Relaxed structures from a DFT study of the Σ19 (116)[1-10] symmetric tilt grain boundary in bcc Ta

They can include metastable forms and reference structures, such as a clean host or a free molecule. Learned potentials proposed many of the starting structures, and made any amorphous part.

One form of the boundary (Ta48), relaxed in r2SCAN:
{"group": "Pbcm", "cell": {"a": 7.203, "b": 26.06, "c": 4.674}, "sites": [["Ta", "4d", 0.029, 0.5304, 0.25], ["Ta", "4d", 0.0856, 0.5914, 0.75], ["Ta", "4d", 0.1344, 0.2237, 0.25], ["Ta", "4d", 0.1463, 0.6528, 0.25], ["Ta", "4d", 0.1886, 0.7166, 0.75], ["Ta", "4d", 0.1941, 0.1699, 0.75], ["Ta", "4d", 0.2419, 0.114, 0.25], ["Ta", "4d", 0.2895, 0.0534, 0.75], ["Ta", "4d", 0.3412, 0.5094, 0.75], ["Ta", "4d", 0.3947, 0.5718, 0.25], ["Ta", "4d", 0.4418, 0.6355, 0.75], ["Ta", "4d", 0.485, 0.7079, 0.25]]}

One form of the boundary (Ta46), relaxed in r2SCAN:
{"group": "P222_1", "cell": {"a": 4.674, "b": 7.203, "c": 24.8}, "sites": [["Ta", "2b", 0.0994, 0.5, 0.5], ["Ta", "2c", 0, 0.3046, 0.25], ["Ta", "2d", 0.5, 0.0056, 0.25], ["Ta", "4e", 0.0551, 0.0239, 0.3248], ["Ta", "4e", 0.0855, 0.3954, 0.3729], ["Ta", "4e", 0.0924, 0.1289, 0.4572], ["Ta", "4e", 0.1064, 0.2337, 0.5879], ["Ta", "4e", 0.2129, 0.3387, 0.7182], ["Ta", "4e", 0.3663, 0.2802, 0.8475], ["Ta", "4e", 0.4023, 0.4468, 0.064], ["Ta", "4e", 0.4026, 0.1831, 0.9774], ["Ta", "4e", 0.4208, 0.0771, 0.1075], ["Ta", "4e", 0.4492, 0.3465, 0.1894]]}

One form of the boundary (Ta48), relaxed in r2SCAN:
{"group": "P2_12_12", "cell": {"a": 4.674, "b": 25.884, "c": 7.203}, "sites": [["Ta", "2a", 0, 0, 0.0393], ["Ta", "2b", 0, 0.5, 0.663], ["Ta", "4c", 0.0518, 0.5581, 0.0041], ["Ta", "4c", 0.0561, 0.9281, 0.3186], ["Ta", "4c", 0.0794, 0.6369, 0.7351], ["Ta", "4c", 0.0865, 0.8824, 0.9467], ["Ta", "4c", 0.0925, 0.8009, 0.213], ["Ta", "4c", 0.0963, 0.7183, 0.4748], ["Ta", "4c", 0.098, 0.761, 0.8418], ["Ta", "4c", 0.0981, 0.6776, 0.1053], ["Ta", "4c", 0.1053, 0.8445, 0.5754], ["Ta", "4c", 0.1329, 0.5932, 0.3786], ["Ta", "4c", 0.2134, 0.9697, 0.6819]]}

One form of the boundary (Ta96), relaxed in r2SCAN:
96
Lattice="9.3474 0 0 0 7.2027 0 0 0 26.1655" pbc="T T T"
Ta 2.334 0.483 0.329
Ta 7.014 0.483 0.329
Ta 0 2.726 0.79
Ta 4.674 2.706 0.867
Ta 2.365 5.041 1.36
Ta 6.982 5.041 1.36
Ta 0 0.152 1.886
Ta 4.674 0.111 2.026
Ta 2.322 2.275 2.457
Ta 7.025 2.275 2.457
Ta 0 4.686 2.779
Ta 4.674 4.652 2.95
Ta 2.079 6.94 3.787
Ta 7.268 6.94 3.787
Ta 4.674 1.946 4.124
Ta 0 2.133 4.142
Ta 2.445 4.238 4.347
Ta 6.902 4.238 4.347
Ta 4.674 6.432 5.161
Ta 0 4.796 5.465
Ta 2.306 1.946 5.839
Ta 7.041 1.946 5.839
Ta 0 0.242 6.337
Ta 4.674 3.843 6.297
Ta 2.368 5.547 6.796
Ta 6.98 5.547 6.796
Ta 4.674 1.195 7.17
Ta 0 2.831 7.473
Ta 2.228 0.637 8.287
Ta 7.119 0.637 8.287
Ta 0 5.547 8.511
Ta 4.674 5.735 8.493
Ta 2.595 3.339 8.848
Ta 6.753 3.339 8.848
Ta 0 1.05 9.684
Ta 4.674 1.085 9.856
Ta 2.352 5.877 10.178
Ta 6.996 5.877 10.178
Ta 0 3.713 10.608
Ta 4.674 3.754 10.748
Ta 2.308 1.439 11.274
Ta 7.039 1.439 11.274
Ta 0 6.307 11.768
Ta 4.674 6.328 11.844
Ta 2.34 4.085 12.306
Ta 7.008 4.085 12.306
Ta 0 1.825 12.832
Ta 4.674 1.777 12.885
Ta 2.334 6.719 13.412
Ta 7.014 6.719 13.412
Ta 0 4.476 13.873
Ta 4.674 4.497 13.95
Ta 2.365 2.162 14.443
Ta 6.982 2.162 14.443
Ta 0 7.05 14.969
Ta 4.674 7.092 15.109
Ta 2.322 4.927 15.54
Ta 7.025 4.927 15.54
Ta 0 2.516 15.862
Ta 4.674 2.551 16.033
Ta 2.079 0.262 16.869
Ta 7.268 0.262 16.869
Ta 0 5.069 17.224
Ta 4.674 5.257 17.206
Ta 2.445 2.964 17.43
Ta 6.902 2.964 17.43
Ta 4.674 0.77 18.244
Ta 0 2.407 18.548
Ta 2.306 5.257 18.921
Ta 7.041 5.257 18.921
Ta 4.674 3.359 19.38
Ta 0 6.961 19.42
Ta 2.368 1.656 19.879
Ta 6.98 1.656 19.879
Ta 4.674 6.008 20.252
Ta 0 4.372 20.556
Ta 2.228 6.566 21.37
Ta 7.119 6.566 21.37
Ta 4.674 1.468 21.576
Ta 0 1.656 21.593
Ta 2.595 3.864 21.93
Ta 6.753 3.864 21.93
Ta 0 6.153 22.767
Ta 4.674 6.118 22.938
Ta 2.352 1.326 23.26
Ta 6.996 1.326 23.26
Ta 0 3.49 23.691
Ta 4.674 3.449 23.831
Ta 2.308 5.763 24.357
Ta 7.039 5.763 24.357
Ta 0 0.896 24.85
Ta 4.674 0.875 24.927
Ta 2.34 3.118 25.388
Ta 7.008 3.118 25.388
Ta 0 5.378 25.915
Ta 4.674 5.426 25.968

One form of the boundary (Ta52), relaxed in r2SCAN:
{"group": "Pmma", "cell": {"a": 28.204, "b": 4.674, "c": 7.203}, "sites": [["Ta", "2a", 0, 0, 0], ["Ta", "2e", 0.25, 0, 0.4369], ["Ta", "2e", 0.25, 0, 0.8192], ["Ta", "2f", 0.25, 0.5, 0.1282], ["Ta", "4i", 0.0388, 0, 0.6308], ["Ta", "4i", 0.0753, 0, 0.2593], ["Ta", "4i", 0.1143, 0, 0.8961], ["Ta", "4i", 0.1507, 0, 0.535], ["Ta", "4i", 0.1892, 0, 0.1425], ["Ta", "4j", 0.0184, 0.5, 0.3148], ["Ta", "4j", 0.0575, 0.5, 0.9475], ["Ta", "4j", 0.0962, 0.5, 0.5793], ["Ta", "4j", 0.1319, 0.5, 0.2018], ["Ta", "4j", 0.1762, 0.5, 0.8554], ["Ta", "4j", 0.201, 0.5, 0.4835]]}

The cleaved cell (Ta46, net moment 1 μB), relaxed in r2SCAN:
46
Lattice="4.6737 0 0 0 7.2027 0 0 0 37.8" pbc="T T F"
Ta 0.464 4.634 7.025
Ta 2.8 2.546 7.519
Ta 0.451 0.164 7.937
Ta 2.8 5.174 8.388
Ta 0.462 2.849 8.952
Ta 2.795 0.599 9.438
Ta 0.46 5.507 9.955
Ta 2.8 3.242 10.55
Ta 0.457 0.972 11.046
Ta 2.803 5.912 11.612
Ta 0.469 3.633 12.189
Ta 2.801 1.356 12.725
Ta 0.447 6.307 13.204
Ta 2.806 4.021 13.749
Ta 0.508 1.71 14.332
Ta 2.719 6.682 14.819
Ta 0.413 4.391 15.307
Ta 2.984 2.055 15.938
Ta 0.263 7.069 16.516
Ta 2.582 4.75 16.858
Ta 1.025 2.48 17.574
Ta 0.008 5.038 18.359
Ta 2.338 7.197 18.374
Ta 3.704 2.465 19.147
Ta 2.108 4.727 19.867
Ta 4.431 7.054 20.215
Ta 1.737 2.031 20.772
Ta 4.291 4.375 21.4
Ta 1.987 6.666 21.902
Ta 4.201 1.702 22.401
Ta 1.901 3.995 22.965
Ta 4.262 6.279 23.506
Ta 1.911 1.336 24.024
Ta 4.24 3.619 24.571
Ta 1.909 5.894 25.097
Ta 4.256 0.958 25.615
Ta 1.914 3.231 26.165
Ta 4.248 5.503 26.755
Ta 1.922 0.571 27.26
Ta 4.256 2.833 27.831
Ta 1.92 5.128 28.353
Ta 4.256 0.179 28.855
Ta 1.922 2.502 29.409
Ta 4.26 4.688 29.857
Ta 1.918 7.07 30.278
Ta 4.26 1.969 30.775
